Relaxed crystal structures

NaFeF4 (Fdd2), relaxed in r2SCAN+U:
{"group": "Fdd2", "cell": {"a": 10.088, "b": 9.009, "c": 6.545}, "sites": [["Fe", "8a", 0, 0, 0], ["Na", "8a", 0, 0, 0.4856], ["F", "16b", 0.1561, 0.1451, 0.0216], ["F", "16b", 0.1731, 0.133, 0.4508]]}

TlFeF4 (C2/c), relaxed in r2SCAN+U:
{"group": "I2/a", "cell": {"a": 12.793, "b": 5.26, "c": 5.383, "beta": 87.03}, "sites": [["Fe", "4a", 0, 0, 0], ["Tl", "4e", 0.25, 0.5157, 0], ["F", "8f", 0.142, 0.0983, -0.0402], ["F", "8f", -0.0342, 0.3015, 0.2058]]}

PbFeF5 (C2/c), relaxed in r2SCAN+U:
{"group": "C2/c", "cell": {"a": 8.932, "b": 6.83, "c": 7.858, "beta": 111}, "sites": [["Pb", "4e", 0, 0.5347, 0.25], ["Fe", "4a", 0, 0, 0], ["F", "4e", 0, 0.9406, 0.25], ["F", "8f", 0.0326, 0.2801, 0.0523], ["F", "8f", 0.2238, -0.0412, 0.087]]}

NaFeF4 (Fdd2), relaxed in r2SCAN:
{"group": "Fdd2", "cell": {"a": 10.119, "b": 8.969, "c": 6.534}, "sites": [["Fe", "8a", 0, 0, 0], ["Na", "8a", 0, 0, 0.4858], ["F", "16b", 0.1559, 0.1453, 0.0222], ["F", "16b", 0.1737, 0.1322, 0.4501]]}

RbFeF4 (C2/c), relaxed in r2SCAN+U:
{"group": "I2/a", "cell": {"a": 12.854, "b": 5.357, "c": 5.349, "beta": 91.04}, "sites": [["Fe", "4a", 0, 0, 0], ["Rb", "4e", 0.25, 0.5087, 0], ["F", "8f", 0.1459, 0.0384, -0.0056], ["F", "8f", -0.0164, 0.3121, 0.1874]]}
